Relaxed point defects in CaSr4O5 (R-3m)

Each is one defect in a periodic cell, named by the atoms that it adds and removes. Nearby atoms may have rearranged, and its site needn't be the most stable one. Unless it was free, the lattice is the bulk crystal's, which may come from another functional.

One O vacancy (Ca7O34Sr28, charge +2), loosely relaxed in r2SCAN:
69
Lattice="-7.1921 -6.2286 0 1.798 -9.3429 0 0 -2.0762 14.706" pbc="T T T"
Ca -5.366 -9.407 0.009
Ca -1.757 -9.282 0.005
Ca -3.673 -6.216 0.003
Ca -1.801 -3.111 0.006
Ca -3.398 -12.339 0.101
Ca -0.2 -6.112 0.104
Ca 0.005 -0.227 0.104
O -5.386 -11.463 1.248
O 0.038 -8.275 1.247
O -1.765 -11.404 1.341
O -3.596 -8.302 1.323
O -5.436 -5.167 1.252
O -1.83 -5.165 1.34
O -0.007 -2.11 1.342
Sr -5.398 -13.492 2.808
Sr -3.601 -10.363 2.873
Sr -0.012 -10.37 2.888
Sr -5.379 -7.269 2.871
Sr -1.807 -7.278 2.868
Sr -3.599 -4.159 2.887
Sr 0.01 -4.148 2.885
O -5.39 -15.574 4.326
O -3.593 -12.449 4.328
O -5.393 -9.335 4.334
O -1.806 -9.339 4.335
O -3.59 -6.233 4.332
O -0.01 -6.229 4.329
O -1.796 -3.112 4.326
Sr -3.602 -14.533 5.841
Sr -5.396 -11.426 5.834
Sr 0.01 -8.305 5.842
Sr -1.791 -11.416 5.852
Sr -3.601 -8.301 5.863
Sr -1.797 -5.183 5.852
Sr -0.006 -2.068 5.857
O -5.39 -13.488 7.358
O -1.801 -13.489 7.362
O -3.598 -10.383 7.364
O -0.003 -10.377 7.371
O -5.396 -7.271 7.364
O -1.797 -7.262 7.358
O 0.004 -4.151 7.362
Sr -5.389 -15.564 8.849
Sr -3.587 -12.455 8.827
Sr -5.394 -9.354 8.829
Sr -1.806 -9.33 8.823
Sr -3.592 -6.216 8.816
Sr -0.009 -6.224 8.823
Sr -1.793 -3.129 8.826
O -3.62 -14.549 10.424
O -5.389 -11.419 10.383
O -1.8 -11.407 10.374
O -3.598 -8.305 10.38
O 0.027 -8.319 10.417
O -1.803 -5.194 10.362
O -0.003 -2.038 10.418
Sr -5.285 -7.333 11.749
Sr -5.395 -13.367 11.751
Sr -0.113 -10.443 11.751
Sr -0.023 -4.129 11.848
Sr -1.803 -13.513 11.853
Sr -3.594 -10.377 11.876
Sr -1.766 -7.259 11.854
O -3.611 -12.497 13.354
O 0.039 -12.421 13.373
O -5.427 -9.31 13.354
O -1.754 -9.329 13.357
O 0.011 -6.272 13.369
O -3.643 -6.211 13.365

One O vacancy (Ca7O34Sr28, charge +1, atomic moments summing to 0.2 μB), relaxed in r2SCAN:
69
Lattice="-7.1921 -6.2286 0 1.798 -9.3429 0 0 -2.0762 14.706" pbc="T T T"
Ca -5.375 -9.379 0.002
Ca -1.774 -9.303 0.001
Ca -3.642 -6.224 0.002
Ca -1.799 -3.112 0.003
Ca -3.469 -12.38 0.064
Ca -0.128 -6.153 0.065
Ca 0 -0.144 0.064
O -5.39 -11.425 1.307
O -1.788 -11.415 1.341
O -3.596 -8.302 1.334
O 0.007 -8.294 1.305
O -5.405 -5.187 1.307
O -1.806 -5.179 1.34
O -0.005 -2.083 1.339
Sr -5.394 -13.493 2.818
Sr -3.599 -10.368 2.861
Sr -0.007 -10.377 2.868
Sr -5.385 -7.268 2.861
Sr -1.805 -7.272 2.861
Sr -3.595 -4.157 2.867
Sr 0.005 -4.143 2.866
O -5.394 -15.573 4.336
O -3.593 -12.453 4.332
O -5.394 -9.339 4.341
O -1.8 -9.34 4.34
O -3.596 -6.229 4.341
O -0.002 -6.225 4.332
O -1.798 -3.111 4.338
Sr -3.602 -14.527 5.844
Sr -5.392 -11.424 5.841
Sr 0.004 -8.3 5.842
Sr -1.796 -5.188 5.845
Sr -1.798 -11.417 5.85
Sr -3.597 -8.304 5.854
Sr -0.002 -2.072 5.854
O -5.395 -13.492 7.357
O -1.797 -13.493 7.355
O -3.597 -10.38 7.358
O -0.003 -10.376 7.355
O -5.393 -7.265 7.354
O -1.798 -7.263 7.353
O 0.001 -4.154 7.354
Sr -5.393 -15.572 8.848
Sr -3.589 -12.456 8.834
Sr -5.398 -9.346 8.834
Sr -1.8 -9.334 8.836
Sr -3.594 -6.221 8.836
Sr -0.008 -6.226 8.838
Sr -1.793 -3.117 8.835
O -3.608 -14.537 10.383
O -5.391 -11.417 10.367
O -1.8 -11.413 10.364
O -3.598 -8.306 10.366
O 0.011 -8.309 10.381
O -1.8 -5.186 10.359
O 0 -2.063 10.382
Sr -5.395 -13.413 11.793
Sr -0.07 -10.42 11.793
Sr -5.324 -7.305 11.791
Sr -1.803 -13.507 11.854
Sr -3.596 -10.379 11.868
Sr -1.783 -7.26 11.852
Sr -0.01 -4.141 11.854
O -3.598 -12.473 13.361
O 0.016 -12.445 13.368
O -5.408 -9.329 13.36
O -1.781 -9.334 13.36
O -3.614 -6.216 13.366
O -0.002 -6.244 13.369

One Sr vacancy (Ca7O35Sr27, charge -1, atomic moments summing to 0.9 μB), relaxed in r2SCAN:
69
Lattice="-7.1921 -6.2286 0 1.798 -9.3429 0 0 -2.0762 14.706" pbc="T T T"
Ca -1.801 -3.114 0.02
Ca -5.391 -15.51 0.067
Ca -3.647 -12.498 0.072
Ca 0.055 -6.247 0.069
O -5.394 -11.271 1.211
O -0.128 -8.379 1.208
O -5.264 -5.264 1.209
O -1.819 -11.439 1.34
O -3.597 -8.305 1.345
O -1.77 -5.196 1.34
O -0.01 -2.049 1.339
Sr -3.635 -10.432 2.835
Sr 0.038 -10.336 2.844
Sr -1.735 -7.266 2.837
Sr -5.423 -7.204 2.832
Sr 0.024 -4.208 2.847
Sr -3.66 -4.148 2.841
O -5.381 -9.365 4.339
O -1.778 -9.32 4.333
O -3.624 -6.226 4.339
O -1.801 -3.11 4.33
O -5.396 -15.738 4.467
O -3.451 -12.376 4.472
O -0.142 -6.142 4.466
Sr -3.639 -14.517 5.783
Sr -5.392 -11.461 5.778
Sr -3.59 -8.308 5.816
Sr 0.037 -8.271 5.771
Sr -1.755 -11.377 5.858
Sr -1.847 -5.175 5.855
Sr 0.01 -2.129 5.857
O -5.395 -13.492 7.344
O -1.81 -13.482 7.379
O -3.6 -10.37 7.36
O 0.013 -10.372 7.384
O -5.38 -7.272 7.354
O -1.805 -7.273 7.359
O -0.001 -4.167 7.384
Sr -5.382 -15.568 8.84
Sr -3.599 -12.456 8.841
Sr -5.389 -9.345 8.847
Sr -1.797 -9.33 8.847
Sr -3.606 -6.231 8.845
Sr -0.003 -6.234 8.845
Sr -1.798 -3.113 8.877
O -3.603 -14.536 10.366
O -5.397 -11.422 10.353
O -1.794 -11.416 10.353
O -3.6 -8.298 10.359
O 0.011 -8.312 10.359
O -1.802 -5.192 10.35
O 0.003 -2.067 10.362
Sr -3.593 -10.381 11.849
Sr -5.399 -13.487 11.881
Sr -1.805 -13.5 11.875
Sr -0.002 -10.387 11.886
Sr -5.39 -7.268 11.888
Sr -1.786 -7.264 11.872
Sr -0.007 -4.147 11.872
O -0.009 -12.474 13.345
O -3.596 -12.45 13.327
O -5.391 -9.35 13.325
O -1.799 -9.348 13.329
O -3.573 -6.225 13.337
O -0.013 -6.213 13.343
O -5.397 -15.569 13.382
Ca -5.401 -11.379 14.702
Ca -1.836 -11.445 14.699
Ca -3.562 -8.315 14.7

One Ca vacancy (Ca6O35Sr28, charge -2), loosely relaxed in r2SCAN:
69
Lattice="-7.1921 -6.2286 0 1.798 -9.3429 0 0 -2.0762 14.706" pbc="T T T"
Ca 0.006 -6.265 0.006
Ca -3.641 -6.213 0.009
Ca -1.768 -3.081 0.004
O -1.797 -5.186 1.349
O -5.371 -11.46 1.351
O -1.769 -11.376 1.353
O -3.645 -8.301 1.353
O -0.189 -8.191 1.451
O -5.204 -5.078 1.45
O -0.003 -2.291 1.45
Sr -5.388 -13.564 2.726
Sr 0.058 -10.336 2.724
Sr -5.456 -7.231 2.721
Sr -3.595 -10.381 2.824
Sr -1.863 -7.241 2.859
Sr 0.017 -4.217 2.86
Sr -3.546 -4.108 2.862
O -5.393 -15.574 4.331
O -3.603 -12.439 4.363
O -1.809 -9.351 4.36
O -5.377 -9.333 4.356
O -0.005 -6.258 4.397
O -3.624 -6.213 4.4
O -1.769 -3.095 4.39
Sr -3.609 -14.527 5.82
Sr -5.395 -11.418 5.823
Sr -1.78 -11.408 5.828
Sr -3.607 -8.305 5.842
Sr 0.003 -8.314 5.824
Sr 0.005 -2.075 5.832
Sr -1.799 -5.179 5.856
O -5.398 -13.487 7.347
O -1.801 -13.493 7.349
O -3.596 -10.383 7.347
O -5.4 -7.257 7.347
O -1.794 -7.261 7.342
O 0.001 -10.383 7.356
O 0.009 -4.152 7.355
Sr -3.592 -12.452 8.846
Sr -5.402 -15.567 8.869
Sr -5.386 -9.331 8.874
Sr -1.797 -9.334 8.864
Sr -3.608 -6.239 8.867
Sr -0.005 -6.221 8.874
Sr -1.787 -3.118 8.873
O -3.622 -14.544 10.302
O -5.392 -11.387 10.304
O -1.763 -11.431 10.302
O -3.59 -8.285 10.348
O -0.017 -8.305 10.339
O -1.793 -5.202 10.339
O 0.001 -2.073 10.363
Sr -1.85 -13.536 11.841
Sr -5.41 -13.43 11.841
Sr -3.529 -10.403 11.836
Sr -1.794 -7.263 11.876
Sr 0.068 -10.405 11.979
Sr -5.462 -7.297 11.978
Sr -0.006 -4.077 11.974
O -5.201 -9.45 13.247
O -5.393 -15.348 13.255
O -0.189 -12.562 13.251
O -1.75 -9.343 13.347
O -3.623 -6.269 13.345
O -0.021 -6.18 13.349
O -3.597 -12.453 13.353
Ca -3.624 -14.559 14.693
Ca -5.404 -11.375 14.697
Ca -1.759 -11.427 14.695

One Ca vacancy (Ca6O35Sr28, charge -1, atomic moments summing to 0.9 μB), loosely relaxed in r2SCAN:
69
Lattice="-7.1921 -6.2286 0 1.798 -9.3429 0 0 -2.0762 14.706" pbc="T T T"
Ca -3.615 -6.221 0.003
Ca 0.003 -6.247 0.007
Ca -1.783 -3.105 0.007
O -5.372 -11.451 1.348
O -1.775 -11.379 1.348
O -3.639 -8.301 1.344
O -1.798 -5.189 1.341
O -0.188 -8.191 1.443
O -5.209 -5.081 1.437
O -0.004 -2.288 1.438
Sr -5.391 -13.545 2.744
Sr 0.047 -10.34 2.74
Sr -5.44 -7.246 2.745
Sr -3.597 -10.376 2.83
Sr -1.867 -7.242 2.87
Sr 0.014 -4.215 2.865
Sr -3.545 -4.106 2.861
O -5.389 -15.566 4.316
O -3.599 -12.447 4.345
O -1.802 -9.354 4.347
O -5.385 -9.338 4.348
O -3.625 -6.207 4.377
O 0.001 -6.249 4.375
O -1.783 -3.101 4.372
Sr -3.606 -14.521 5.831
Sr -5.384 -11.428 5.834
Sr -1.791 -11.403 5.842
Sr -3.604 -8.302 5.835
Sr -0.001 -8.314 5.821
Sr 0.003 -2.069 5.823
Sr -1.799 -5.188 5.866
O -5.403 -7.264 7.344
O -1.795 -7.265 7.348
O -3.593 -4.149 7.35
O 0.007 -4.145 7.346
O -5.405 -13.499 7.351
O -3.6 -10.372 7.356
O 0.01 -10.379 7.351
Sr -3.597 -12.458 8.827
Sr -5.397 -15.574 8.875
Sr -5.399 -9.326 8.878
Sr -1.785 -9.339 8.863
Sr -3.608 -6.237 8.858
Sr -0.005 -6.214 8.867
Sr -1.785 -3.116 8.873
O -3.612 -14.541 10.33
O -5.39 -11.391 10.323
O -1.774 -11.434 10.321
O -3.591 -8.29 10.349
O -0.008 -8.303 10.352
O -1.796 -5.196 10.352
O -0.004 -2.073 10.388
Sr -1.847 -13.535 11.838
Sr -5.409 -13.423 11.834
Sr -3.528 -10.397 11.834
Sr -1.798 -7.265 11.869
Sr 0.043 -10.396 11.955
Sr -5.437 -7.303 11.96
Sr -0.003 -4.099 11.954
O -5.389 -15.353 13.259
O -0.183 -12.56 13.264
O -5.208 -9.45 13.26
O -3.595 -12.454 13.358
O -1.755 -9.339 13.357
O -3.618 -6.262 13.353
O -0.023 -6.191 13.353
Ca -3.611 -14.536 14.695
Ca -5.396 -11.396 14.693
Ca -1.78 -11.419 14.698

One interstitial O atom (Ca7O36Sr28, charge -2), loosely relaxed in r2SCAN:
71
Lattice="-7.1921 -6.2286 0 1.798 -9.3429 0 0 -2.0762 14.706" pbc="T T T"
O -2.175 -11.194 1.209
O -6.813 -8.084 1.206
O -1.802 -5.626 1.207
O -5.449 -11.442 1.319
O -3.599 -8.303 1.338
O 0.047 -8.338 1.324
O -5.39 -5.125 1.321
O -1.797 -3.113 2.044
Sr -5.397 -13.492 2.832
Sr 0 -10.389 2.844
Sr -1.783 -7.326 2.846
Sr -0.013 -4.159 2.844
Sr -3.585 -4.147 2.844
Sr -3.659 -10.363 2.851
Sr -5.348 -7.221 2.85
O -5.367 -15.552 4.386
O -3.629 -12.447 4.385
O -1.83 -9.373 4.408
O -5.414 -9.295 4.405
O 0.005 -6.266 4.391
O -3.553 -6.239 4.411
O -1.801 -3.112 4.751
Sr -3.583 -14.524 5.848
Sr -5.405 -11.405 5.843
Sr 0 -8.328 5.849
Sr -1.816 -11.42 5.885
Sr -3.6 -8.307 5.867
Sr -1.787 -5.201 5.883
Sr 0.005 -2.062 5.893
O -5.398 -13.492 7.356
O -1.829 -13.516 7.415
O -3.625 -10.372 7.399
O -0.003 -10.344 7.417
O -1.795 -7.293 7.392
O -5.372 -7.239 7.397
O 0.035 -4.174 7.414
Sr -1.794 -3.115 8.84
Sr -5.391 -15.563 8.867
Sr -3.607 -12.459 8.865
Sr -5.397 -9.329 8.87
Sr -1.8 -9.34 8.873
Sr -3.589 -6.23 8.878
Sr -0.004 -6.238 8.871
O -5.411 -11.419 10.336
O -1.787 -11.437 10.327
O -3.592 -8.293 10.347
O -0.008 -2.075 10.344
O -3.594 -14.527 10.351
O 0 -8.303 10.355
O -1.791 -5.179 10.352
Sr -3.595 -10.383 11.831
Sr -5.401 -13.487 11.868
Sr -1.798 -13.492 11.873
Sr -0.004 -10.389 11.865
Sr -5.389 -7.258 11.865
Sr -1.799 -7.261 11.873
Sr 0.001 -4.15 11.877
O -5.397 -15.571 13.29
O -3.611 -12.433 13.255
O 0.001 -12.443 13.32
O -1.811 -9.364 13.251
O -5.363 -9.336 13.251
O -3.606 -6.229 13.32
O 0.007 -6.233 13.32
Ca -3.628 -14.492 14.7
Ca -5.371 -11.383 14.699
Ca -1.84 -11.409 14.7
Ca -0.018 -8.353 14.702
Ca -7.142 -8.29 14.701
Ca -3.583 -8.339 14.701
Ca -1.795 -5.185 14.673

One interstitial O atom (Ca7O36Sr28, charge -1, atomic moments summing to 0.9 μB), loosely relaxed in r2SCAN:
71
Lattice="-7.1921 -6.2286 0 1.798 -9.3429 0 0 -2.0762 14.706" pbc="T T T"
Ca -5.363 -15.532 -0.001
Ca -3.601 -12.388 0.013
Ca -5.406 -9.285 0.012
Ca -1.838 -9.305 0.001
Ca 0.018 -6.251 -0.001
O -5.419 -11.431 1.341
O -2.028 -11.199 1.278
O -3.617 -8.285 1.34
O 0.023 -8.337 1.337
O -1.809 -5.597 1.298
O -5.383 -5.131 1.329
O 0.243 -1.849 1.271
O -1.775 -3.522 1.843
Sr -5.411 -13.539 2.844
Sr 0.014 -10.565 2.755
Sr -3.623 -10.37 2.862
Sr -1.777 -7.38 2.9
Sr -5.369 -7.244 2.869
Sr -3.656 -4.19 2.897
Sr 0.081 -4.204 2.914
O -5.392 -15.571 4.364
O -3.632 -12.451 4.38
O -1.801 -9.396 4.386
O -5.391 -9.312 4.404
O 0.01 -6.261 4.386
O -3.569 -6.237 4.403
O -1.799 -3.095 4.597
Sr 0 -8.336 5.847
Sr -3.599 -14.535 5.868
Sr -5.39 -11.422 5.877
Sr -1.805 -11.419 5.876
Sr -3.589 -8.307 5.87
Sr -1.793 -5.195 5.875
Sr 0.002 -2.063 5.87
O -5.395 -13.493 7.361
O -1.815 -13.501 7.388
O -3.612 -10.367 7.391
O 0.003 -10.361 7.397
O -1.797 -7.275 7.382
O -5.382 -7.248 7.385
O 0.015 -4.153 7.386
Sr -5.396 -15.554 8.869
Sr -3.604 -12.448 8.861
Sr -5.398 -9.327 8.866
Sr -1.791 -9.333 8.864
Sr -3.595 -6.213 8.867
Sr -0.002 -6.222 8.856
Sr -1.798 -3.106 8.854
O -1.799 -11.409 10.342
O -3.601 -14.513 10.361
O -5.401 -11.404 10.351
O -3.597 -8.283 10.352
O -0.002 -8.28 10.361
O -1.795 -5.173 10.364
O -0.001 -2.055 10.353
Sr -1.818 -13.458 11.84
Sr 0.013 -4.117 11.84
Sr -5.401 -13.465 11.876
Sr -3.597 -10.36 11.853
Sr -0.003 -10.36 11.86
Sr -1.806 -7.262 11.858
Sr -5.393 -7.237 11.87
O -5.398 -15.538 13.331
O -3.611 -12.421 13.308
O -0.002 -12.404 13.304
O -5.376 -9.316 13.306
O -1.804 -9.33 13.316
O -3.6 -6.198 13.331
O -0.01 -6.203 13.335
Ca -1.811 -5.104 14.511
Ca -3.622 -8.315 14.701

One interstitial Sr atom (Ca7O35Sr29, charge +2), loosely relaxed in r2SCAN:
71
Lattice="-7.1921 -6.2286 0 1.798 -9.3429 0 0 -2.0762 14.706" pbc="T T T"
Ca -5.37 -15.46 0.004
Ca -1.722 -9.418 0.005
Ca -0.102 -6.261 0.005
Sr -3.583 -4.162 0.582
O -5.477 -11.384 1.345
O -3.586 -8.405 1.343
O 0.001 -8.308 1.343
O 0.08 -2.021 1.346
O -1.759 -11.359 1.377
O -1.748 -5.261 1.382
O -5.464 -5.194 1.373
Sr -5.421 -13.492 2.902
Sr -3.595 -10.387 2.903
Sr 0.02 -10.36 2.906
Sr -5.391 -7.262 2.904
Sr -1.792 -7.294 2.907
Sr -0.007 -4.151 2.904
Sr -3.597 -4.15 3.375
O -5.393 -9.341 4.346
O -0.01 -6.224 4.35
O -5.381 -15.564 4.354
O -3.627 -12.446 4.414
O -1.798 -9.361 4.355
O -3.592 -6.261 4.413
O -1.773 -3.093 4.417
Sr -5.401 -11.414 5.88
Sr -3.598 -8.308 5.886
Sr -0.002 -8.303 5.869
Sr -1.753 -5.222 5.946
Sr 0.006 -2.075 5.884
Sr -3.648 -14.558 5.951
Sr -1.797 -11.363 5.953
O -3.592 -4.16 7.332
O -5.408 -13.499 7.36
O -3.599 -10.376 7.362
O 0.003 -10.368 7.36
O -5.393 -7.264 7.368
O -1.796 -7.271 7.365
O 0 -4.15 7.363
Sr -5.407 -15.582 8.848
Sr -3.592 -12.465 8.818
Sr -5.389 -9.334 8.815
Sr -1.798 -9.327 8.847
Sr 0.001 -6.231 8.832
Sr -1.804 -3.109 8.84
Sr -3.598 -6.229 8.863
O -3.61 -14.52 10.35
O -5.39 -11.421 10.319
O -1.797 -11.414 10.335
O -0.004 -8.306 10.347
O -1.785 -5.186 10.347
O -0.009 -2.074 10.341
O -3.601 -8.314 10.357
Sr -5.438 -13.475 11.746
Sr -3.593 -10.425 11.741
Sr 0.038 -4.128 11.739
Sr -1.796 -13.478 11.791
Sr -0.003 -10.38 11.82
Sr -5.408 -7.273 11.795
Sr -1.79 -7.269 11.802
O -3.604 -6.218 13.077
O -5.457 -15.529 13.355
O -3.641 -12.429 13.355
O 0.07 -12.417 13.356
O -5.401 -9.399 13.355
O -1.806 -9.417 13.358
O 0.042 -6.204 13.357
Ca -4.068 -14.271 14.571
Ca -3.597 -8.862 14.572
Ca -1.326 -4.9 14.569
Ca -5.397 -11.429 14.7

One interstitial Ca atom (Ca8O35Sr28, charge +2), loosely relaxed in r2SCAN:
71
Lattice="-7.1921 -6.2286 0 1.798 -9.3429 0 0 -2.0762 14.706" pbc="T T T"
Ca -5.364 -15.471 -0.001
Ca -0.099 -6.251 0
Ca -3.589 -4.16 0.597
O -1.766 -11.454 1.337
O -5.479 -11.392 1.34
O -3.577 -8.4 1.338
O -0.001 -8.307 1.345
O -5.38 -5.155 1.334
O -1.831 -5.207 1.339
O 0.071 -2.016 1.339
Sr -5.415 -13.492 2.892
Sr -3.599 -10.391 2.893
Sr 0.015 -10.368 2.892
Sr -5.386 -7.266 2.893
Sr -1.796 -7.289 2.895
Sr -0.009 -4.143 2.892
Sr -3.596 -4.147 3.315
O -5.382 -15.569 4.333
O -1.8 -9.36 4.335
O -5.395 -9.343 4.333
O -0.009 -6.22 4.33
O -3.622 -12.448 4.402
O -3.592 -6.254 4.398
O -1.776 -3.096 4.406
Sr -3.642 -14.555 5.939
Sr -5.401 -11.417 5.876
Sr -1.796 -11.372 5.943
Sr -3.597 -8.307 5.878
Sr 0 -8.302 5.859
Sr -1.762 -5.218 5.937
Sr 0.004 -2.074 5.881
O -3.594 -4.16 7.336
O -5.41 -13.5 7.358
O -3.599 -10.376 7.358
O 0.002 -10.365 7.358
O -5.393 -7.265 7.362
O -1.793 -7.275 7.358
O 0.001 -4.151 7.359
Sr -3.591 -12.465 8.826
Sr -5.39 -9.333 8.823
Sr -0.003 -6.229 8.839
Sr -1.804 -3.111 8.844
Sr -5.401 -15.584 8.853
Sr -1.801 -9.33 8.854
Sr -3.596 -6.23 8.861
O -5.39 -11.421 10.324
O -1.796 -11.423 10.348
O -3.6 -14.526 10.364
O -3.601 -8.305 10.37
O -0.009 -8.304 10.353
O -1.794 -5.189 10.364
O -0.003 -2.072 10.352
Sr -5.436 -13.478 11.76
Sr -1.796 -13.488 11.818
Sr -3.593 -10.422 11.757
Sr -0.001 -10.378 11.827
Sr -5.402 -7.268 11.82
Sr -1.793 -7.268 11.824
Sr 0.037 -4.129 11.755
O -3.6 -6.221 13.2
O -5.455 -15.527 13.367
O -3.637 -12.437 13.361
O 0.07 -12.421 13.366
O -5.395 -9.39 13.362
O -1.807 -9.418 13.368
O 0.035 -6.204 13.364
Ca -4.018 -14.298 14.591
Ca -3.594 -8.803 14.591
Ca -1.38 -4.932 14.59
Ca -1.732 -11.496 14.703
Ca -5.397 -11.426 14.695

O in place of one Sr atom (Ca7O36Sr27, charge -2), loosely relaxed in r2SCAN:
70
Lattice="-7.1921 -6.2286 0 1.798 -9.3429 0 0 -2.0762 14.706" pbc="T T T"
Ca -1.766 -3.13 0.001
Ca -5.373 -15.527 0.065
Ca -3.62 -12.514 0.064
Ca 0.113 -6.285 0.085
O -5.341 -11.261 1.151
O -0.11 -8.423 1.151
O -5.233 -5.287 1.194
O -1.783 -11.466 1.318
O -3.549 -8.314 1.336
O -1.727 -5.214 1.331
O 0.021 -2.086 1.33
Sr -3.615 -10.482 2.81
Sr 0.087 -10.325 2.83
Sr -1.677 -7.296 2.8
Sr -5.392 -7.212 2.818
Sr -3.633 -4.158 2.839
Sr 0.071 -4.242 2.811
O 0.69 -6.639 3.781
O -5.36 -9.413 4.322
O -1.747 -9.307 4.328
O -3.618 -6.23 4.346
O -1.78 -3.123 4.333
O -5.352 -15.813 4.46
O -3.363 -12.379 4.471
O -0.352 -6.021 4.639
Sr -3.669 -14.517 5.714
Sr -5.342 -11.499 5.723
Sr 0.085 -8.298 5.732
Sr -1.73 -11.358 5.845
Sr -3.582 -8.306 5.787
Sr 0.031 -2.166 5.846
Sr -1.962 -5.106 5.941
O -5.391 -13.497 7.318
O -3.602 -10.375 7.335
O -5.357 -7.277 7.348
O -1.817 -7.278 7.346
O -1.828 -13.468 7.416
O 0.041 -10.355 7.373
O -0.009 -4.187 7.396
Sr -5.369 -15.576 8.817
Sr -3.598 -12.453 8.822
Sr -5.386 -9.358 8.821
Sr -1.78 -9.333 8.823
Sr -3.604 -6.24 8.849
Sr -0.001 -6.247 8.813
Sr -1.783 -3.103 8.87
O -3.593 -14.539 10.341
O -5.391 -11.437 10.326
O -1.78 -11.418 10.33
O -3.586 -8.308 10.331
O 0.024 -8.324 10.337
O -1.783 -5.198 10.326
O 0.019 -2.067 10.344
Sr -3.577 -10.388 11.829
Sr -5.38 -13.501 11.864
Sr -1.788 -13.513 11.857
Sr 0.012 -10.392 11.877
Sr -5.37 -7.278 11.868
Sr -1.765 -7.279 11.86
Sr 0.018 -4.155 11.856
O -3.573 -12.461 13.275
O 0.017 -12.501 13.301
O -5.367 -9.351 13.292
O -1.787 -9.358 13.289
O -3.55 -6.235 13.312
O 0.007 -6.217 13.306
O -5.37 -15.59 13.357
Ca -1.801 -11.46 14.682
Ca -5.36 -11.401 14.674
Ca -3.541 -8.329 14.692

O in place of one Sr atom (Ca7O36Sr27, charge -4), loosely relaxed in r2SCAN:
70
Lattice="-7.1921 -6.2286 0 1.798 -9.3429 0 0 -2.0762 14.706" pbc="T T T"
Ca -5.447 -9.19 0.015
Ca -3.65 -12.457 0.062
O -0.468 -8.039 0.506
Ca 1.564 -8.875 0.686
O -5.4 -11.212 1.186
O -5.19 -5.187 1.233
O -1.844 -11.417 1.323
O -3.631 -8.328 1.322
O -1.751 -5.105 1.327
O -0.047 -2.075 1.381
Sr -1.385 -7.398 2.67
O 0.826 -8.528 2.804
Sr -0.051 -10.612 2.919
Sr -3.65 -10.438 2.85
Sr -5.512 -7.113 2.924
Sr -3.65 -4.229 2.877
Sr 0.065 -4.234 2.872
O -5.345 -9.42 4.364
O -1.802 -9.402 4.356
O -3.563 -6.223 4.38
O -3.394 -12.398 4.503
O -0.072 -6.05 4.501
O -1.762 -3.181 4.46
O -5.022 -15.929 4.845
Sr 0.311 -8.323 5.338
Sr -5.325 -11.501 5.792
Sr -3.538 -8.305 5.777
Sr -3.504 -14.531 5.891
Sr -1.723 -11.384 5.913
Sr -1.794 -5.244 5.88
Sr 0.074 -2.261 5.976
O -5.338 -13.503 7.352
O -3.578 -10.377 7.395
O 0.047 -10.445 7.427
O -1.849 -7.275 7.4
O -1.758 -13.473 7.455
O -5.314 -7.321 7.477
O 0.04 -4.236 7.475
Sr -5.393 -15.593 8.827
Sr -3.583 -12.458 8.842
Sr -1.738 -9.335 8.822
Sr 0.009 -6.285 8.795
Sr -5.374 -9.354 8.883
Sr -3.6 -6.238 8.875
Sr -1.776 -3.118 8.929
O -3.636 -14.529 10.343
O -5.421 -11.444 10.314
O -1.794 -11.419 10.345
O -3.612 -8.281 10.32
O -1.788 -5.182 10.333
O 0.011 -8.317 10.366
O -0.003 -2.045 10.414
Sr -5.418 -13.458 11.845
Sr -1.848 -13.513 11.822
Sr -3.627 -10.366 11.783
Sr -1.837 -7.221 11.806
Sr -0.027 -4.086 11.918
Sr -5.433 -7.27 11.959
Sr -0.037 -10.353 12.094
O -1.995 -9.216 13.089
O -0.146 -12.562 13.269
O -3.641 -12.456 13.25
O -5.32 -9.382 13.257
O -3.602 -6.187 13.321
O -0.057 -6.142 13.288
O -5.355 -15.439 13.363
Ca -1.995 -11.494 14.618
Ca -3.559 -8.337 14.696
Ca 0.023 -8.064 14.652
Ca -1.839 -5.135 14.697

O in place of one Sr atom (Ca7O36Sr27, charge -1, atomic moments summing to 0.9 μB), loosely relaxed in r2SCAN:
70
Lattice="-7.1921 -6.2286 0 1.798 -9.3429 0 0 -2.0762 14.706" pbc="T T T"
Ca -5.366 -15.522 0.055
Ca -3.616 -12.524 0.057
Ca 0.081 -6.272 0.057
O -5.366 -11.26 1.162
O -0.119 -8.411 1.168
O -5.24 -5.282 1.198
O -1.791 -11.459 1.326
O -3.564 -8.317 1.341
O -1.739 -5.207 1.332
O 0.016 -2.074 1.333
Sr -3.62 -10.473 2.809
Sr 0.063 -10.328 2.824
Sr -1.73 -7.302 2.761
Sr -5.397 -7.209 2.809
Sr -3.627 -4.163 2.822
Sr 0.049 -4.187 2.779
O 0.758 -6.67 3.755
O -5.368 -9.414 4.322
O -1.748 -9.301 4.323
O -3.599 -6.234 4.334
O -1.776 -3.141 4.332
O -5.371 -15.786 4.467
O -3.392 -12.378 4.476
O -0.277 -6.059 4.576
Sr -3.644 -14.529 5.752
Sr -5.323 -11.466 5.795
Sr -1.727 -11.363 5.848
Sr -3.579 -8.305 5.798
Sr 0.072 -8.328 5.793
Sr 0.041 -2.163 5.845
Sr -1.938 -5.126 5.931
O -5.381 -13.501 7.315
O -3.591 -10.382 7.334
O -5.365 -7.28 7.343
O -1.797 -7.276 7.331
O -1.812 -13.47 7.386
O 0.037 -10.37 7.363
O -0.002 -4.185 7.363
Sr -5.369 -15.577 8.834
Sr -3.588 -12.462 8.837
Sr -5.38 -9.359 8.836
Sr -1.776 -9.334 8.836
Sr -3.602 -6.238 8.848
Sr 0.01 -6.243 8.823
Sr -1.782 -3.114 8.887
O -3.592 -14.541 10.344
O -5.385 -11.437 10.331
O -1.782 -11.419 10.331
O -3.585 -8.31 10.326
O 0.025 -8.318 10.339
O -1.781 -5.205 10.327
O 0.022 -2.071 10.343
Sr -3.579 -10.384 11.827
Sr -5.382 -13.498 11.867
Sr -1.786 -13.516 11.852
Sr 0.011 -10.39 11.871
Sr -5.367 -7.277 11.862
Sr -1.77 -7.28 11.859
Sr 0.013 -4.155 11.852
O -3.578 -12.457 13.299
O 0.012 -12.491 13.317
O -5.373 -9.353 13.303
O -1.786 -9.359 13.302
O -3.557 -6.233 13.321
O 0.005 -6.221 13.32
O -5.371 -15.588 13.362
Ca -1.813 -11.468 14.671
Ca -5.369 -11.381 14.665
Ca -3.549 -8.323 14.677
Ca -1.781 -5.195 14.693
